Relaxed surfaces of Sc3CO2 (C2/m)

Miller indices refer to the conventional cell with roughly a = 13.8 Å, b = 3.2 Å, c = 9.5 Å, beta = 103.3°. A slab's termination, or an adsorbate's site, needn't be the most stable one. Unless it was free, the lattice is the bulk crystal's, which may come from another functional.

A (100) slab (6 C, 12 O and 18 Sc atoms), relaxed in PBEsol:
36
Lattice="3.1825 0 0 0 9.5192 0 0 0 26.1741" pbc="T T F"
Sc 1.591 1.628 7.542
C 0 3.167 7.487
Sc 1.591 4.709 7.536
O 0 6.402 7.485
O 0 9.456 7.486
Sc 1.591 7.93 7.61
O 1.591 1.589 9.691
Sc 0 3.176 9.723
O 1.591 4.753 9.677
Sc 0 6.381 9.741
C 1.591 7.931 9.727
Sc 0 9.477 9.737
C 0 3.144 11.929
Sc 1.591 7.928 11.915
Sc 1.591 1.632 11.958
Sc 1.591 4.722 11.989
O 0 6.403 11.988
O 0 9.473 12.002
O 1.591 1.523 14.186
Sc 0 3.204 14.185
C 1.591 4.783 14.245
Sc 0 6.295 14.216
O 1.591 7.973 14.172
Sc 0 9.518 14.259
Sc 1.591 1.545 16.433
Sc 1.591 7.968 16.437
C 0 9.515 16.447
O 0 3.174 16.497
Sc 1.591 4.75 16.451
O 0 6.338 16.483
Sc 0 3.217 18.638
Sc 0 6.299 18.632
Sc 0 9.516 18.564
O 1.591 1.525 18.689
C 1.591 4.76 18.687
O 1.591 7.99 18.688

A (100) slab with Sc2 beyond the crystal's formula (10 C, 20 O and 32 Sc atoms), relaxed in PBEsol:
62
Lattice="3.1825 0 0 0 19.0385 0 0 0 26.1741" pbc="T T F"
C 0 3.157 7.508
Sc 1.591 4.673 7.547
O 0 6.329 7.491
Sc 1.591 7.782 7.534
Sc 1.591 17.58 7.538
O 0 19.031 7.499
Sc 1.591 1.643 7.558
O 1.591 1.577 9.706
Sc 0 3.165 9.729
O 1.591 4.747 9.682
Sc 0 6.404 9.737
C 1.591 7.965 9.67
Sc 0 9.55 9.679
Sc 0 15.812 9.685
C 1.591 17.407 9.678
Sc 0 18.959 9.736
O 1.591 11.168 9.807
O 1.591 14.187 9.78
Sc 0 12.685 9.862
C 0 3.137 11.925
Sc 1.591 7.949 11.878
Sc 1.591 17.43 11.884
Sc 1.591 1.614 11.951
Sc 1.591 4.721 11.952
O 0 6.411 11.961
O 0 9.484 11.973
Sc 1.591 11.137 12.012
C 0 12.659 11.953
Sc 1.591 14.25 12.02
O 0 15.911 11.961
O 0 18.975 12
O 1.591 1.535 14.213
Sc 0 3.196 14.154
C 1.591 4.787 14.221
Sc 0 6.309 14.162
O 1.591 7.962 14.201
O 1.591 11.034 14.213
Sc 0 12.725 14.222
C 1.591 14.309 14.25
Sc 0 15.832 14.223
O 1.591 17.51 14.174
Sc 0 0.016 14.29
Sc 0 9.496 14.296
Sc 1.591 4.761 16.312
O 0 3.259 16.395
O 0 6.277 16.367
Sc 1.591 11.042 16.437
Sc 1.591 14.281 16.445
Sc 1.591 17.525 16.438
C 0 0.039 16.496
Sc 1.591 1.634 16.489
Sc 1.591 7.895 16.495
C 0 9.481 16.504
O 0 12.699 16.492
O 0 15.869 16.468
Sc 0 9.664 18.64
Sc 0 12.773 18.627
Sc 0 15.803 18.616
Sc 0 18.904 18.636
O 1.591 11.117 18.683
C 1.591 14.289 18.666
O 1.591 17.454 18.675

A (100) slab with Sc4O4 beyond the crystal's formula (12 C, 28 O and 40 Sc atoms), relaxed in PBEsol:
80
Lattice="3.1825 0 0 0 19.0385 0 0 0 30.714" pbc="T T F"
O 1.591 4.805 7.538
Sc 0 3.286 7.557
Sc 0 6.399 7.681
O 1.591 7.586 7.692
Sc 1.591 1.54 9.712
C 0 3.126 9.682
O 0 6.398 9.739
Sc 1.591 4.674 9.777
Sc 1.591 8.073 9.76
O 0 9.557 9.811
Sc 1.591 11.197 9.821
C 0 12.726 9.788
Sc 1.591 14.251 9.829
O 0 15.919 9.782
O 0 18.932 9.818
Sc 1.591 17.429 9.891
O 1.591 1.572 11.959
Sc 0 3.154 11.956
O 1.591 4.755 11.968
Sc 0 6.403 11.962
C 1.591 7.946 11.977
Sc 0 9.497 12.02
O 1.591 11.129 11.98
Sc 0 12.708 12.017
O 1.591 14.279 11.981
Sc 0 15.895 12.038
C 1.591 17.443 12.014
Sc 0 18.993 12.012
Sc 1.591 1.633 14.208
C 0 3.14 14.183
Sc 1.591 4.712 14.223
O 0 6.405 14.223
Sc 1.591 7.926 14.176
Sc 1.591 11.155 14.246
C 0 12.662 14.227
Sc 1.591 17.444 14.2
O 0 9.473 14.278
Sc 1.591 14.241 14.284
O 0 15.923 14.277
O 0 18.99 14.268
O 1.591 1.523 16.437
Sc 0 3.205 16.43
O 1.591 7.972 16.436
O 1.591 17.495 16.446
Sc 0 0.002 16.514
C 1.591 4.784 16.487
Sc 0 6.291 16.468
Sc 0 9.52 16.538
O 1.591 11.041 16.491
Sc 0 12.733 16.491
C 1.591 14.306 16.532
Sc 0 15.812 16.506
C 0 0.003 18.7
Sc 1.591 1.551 18.676
O 0 3.167 18.733
Sc 1.591 4.737 18.697
O 0 6.317 18.734
Sc 1.591 7.949 18.694
C 0 9.5 18.737
O 0 12.69 18.746
Sc 1.591 17.492 18.702
Sc 1.591 11.043 18.752
Sc 1.591 14.292 18.758
O 0 15.873 18.755
Sc 0 0.017 20.823
O 1.591 1.527 20.932
Sc 0 3.195 20.885
C 1.591 4.72 20.926
Sc 0 6.249 20.893
O 1.591 7.889 20.903
Sc 0 12.772 20.937
O 1.591 17.552 20.896
Sc 0 9.373 20.954
O 1.591 11.048 20.976
C 1.591 14.32 21.032
Sc 0 15.906 21.002
O 0 9.86 23.023
Sc 1.591 11.046 23.034
O 0 12.641 23.176
Sc 1.591 14.16 23.157

A (100) slab with Sc6O4 beyond the crystal's formula (10 C, 24 O and 36 Sc atoms), relaxed in PBEsol:
70
Lattice="6.3651 0 0 0 9.5192 0 0 0 26.1741" pbc="T T F"
C 0 3.172 7.46
Sc 1.523 4.788 7.549
Sc 4.844 4.789 7.549
O 0 6.352 7.47
O 3.184 6.368 7.47
O 0 9.506 7.464
O 3.183 9.491 7.464
Sc 1.523 1.551 7.555
Sc 4.843 1.552 7.556
Sc 1.601 7.935 7.597
Sc 4.765 7.934 7.597
O 1.604 1.593 9.705
O 4.762 1.593 9.702
Sc 0.001 3.174 9.721
O 1.605 4.753 9.682
O 4.761 4.752 9.683
Sc 0.001 6.387 9.741
Sc 3.182 6.387 9.733
C 1.595 7.933 9.724
C 4.771 7.933 9.723
Sc 0.001 9.484 9.732
Sc 3.182 9.483 9.724
Sc 3.183 3.175 9.788
C 0 3.146 11.927
C 3.183 3.145 11.926
Sc 1.588 7.933 11.901
Sc 4.778 7.93 11.902
Sc 1.585 1.627 11.954
Sc 4.78 1.626 11.955
Sc 1.585 4.729 11.989
Sc 4.78 4.727 11.989
O 0 6.408 11.994
O 3.183 6.411 11.983
O 0.003 9.472 12.015
O 3.18 9.473 12.003
O 1.591 1.516 14.191
O 4.774 1.518 14.18
Sc 3.188 3.198 14.185
Sc 6.359 3.2 14.185
C 1.591 4.781 14.248
C 4.774 4.781 14.247
Sc 3.188 6.3 14.22
Sc 6.359 6.3 14.219
O 1.594 7.973 14.171
O 4.771 7.974 14.159
Sc 3.186 9.513 14.273
Sc 6.361 9.515 14.272
Sc 1.592 1.54 16.441
Sc 4.773 1.54 16.433
Sc 1.591 4.752 16.386
Sc 4.773 7.961 16.442
O 0.013 3.174 16.491
O 3.169 3.174 16.492
Sc 4.773 4.753 16.454
O 0.012 6.334 16.472
O 3.17 6.333 16.469
Sc 1.592 7.963 16.45
C 0.003 9.513 16.451
C 3.179 9.513 16.45
Sc 3.25 3.138 18.625
Sc 6.295 3.138 18.625
Sc 3.251 6.375 18.619
Sc 6.296 6.374 18.619
Sc 0.008 9.511 18.577
Sc 3.173 9.511 18.577
O 1.59 1.558 18.704
O 4.774 1.575 18.704
C 4.774 4.755 18.714
O 4.773 7.939 18.71
O 1.591 7.955 18.71

A (100) slab with Sc8O4 beyond the crystal's formula (8 C, 20 O and 32 Sc atoms), relaxed in PBEsol:
60
Lattice="3.1825 0 0 0 19.0385 0 0 0 26.1741" pbc="T T F"
O 0 0.104 7.481
O 0 6.225 7.488
Sc 1.591 7.74 7.519
Sc 1.591 17.635 7.509
Sc 1.591 1.581 7.595
Sc 1.591 4.752 7.596
Sc 0 9.525 9.646
Sc 0 15.845 9.648
O 1.591 4.725 9.727
Sc 0 6.383 9.741
C 1.591 7.952 9.673
C 1.591 17.425 9.664
Sc 0 18.996 9.724
O 1.591 1.601 9.754
Sc 0 3.159 9.815
O 1.591 11.162 9.782
Sc 0 12.686 9.835
O 1.591 14.195 9.753
Sc 1.591 7.945 11.867
C 0 12.656 11.921
O 0 15.923 11.927
Sc 1.591 17.442 11.859
Sc 1.591 1.607 11.974
C 0 3.14 11.961
Sc 1.591 4.726 11.98
O 0 6.417 11.987
O 0 9.477 11.968
Sc 1.591 11.134 11.985
Sc 1.591 14.252 11.991
O 0 18.974 12.015
O 1.591 1.523 14.247
Sc 0 3.194 14.183
Sc 0 6.311 14.19
O 1.591 7.969 14.206
O 1.591 11.029 14.188
Sc 0 12.719 14.194
C 1.591 14.306 14.213
Sc 0 15.839 14.201
O 1.591 17.51 14.16
Sc 0 0.004 14.315
C 1.591 4.79 14.254
Sc 0 9.501 14.307
Sc 1.591 4.759 16.339
O 0 3.251 16.421
O 0 6.284 16.392
Sc 1.591 11.063 16.433
O 0 12.721 16.447
Sc 1.591 14.286 16.359
O 0 15.845 16.42
C 0 0.02 16.51
Sc 1.591 1.601 16.526
Sc 1.591 7.921 16.528
C 0 9.493 16.502
Sc 1.591 17.488 16.45
Sc 0 12.694 18.578
Sc 0 15.865 18.579
Sc 0 9.706 18.656
O 1.591 11.221 18.686
O 1.591 17.341 18.694
Sc 0 18.849 18.665
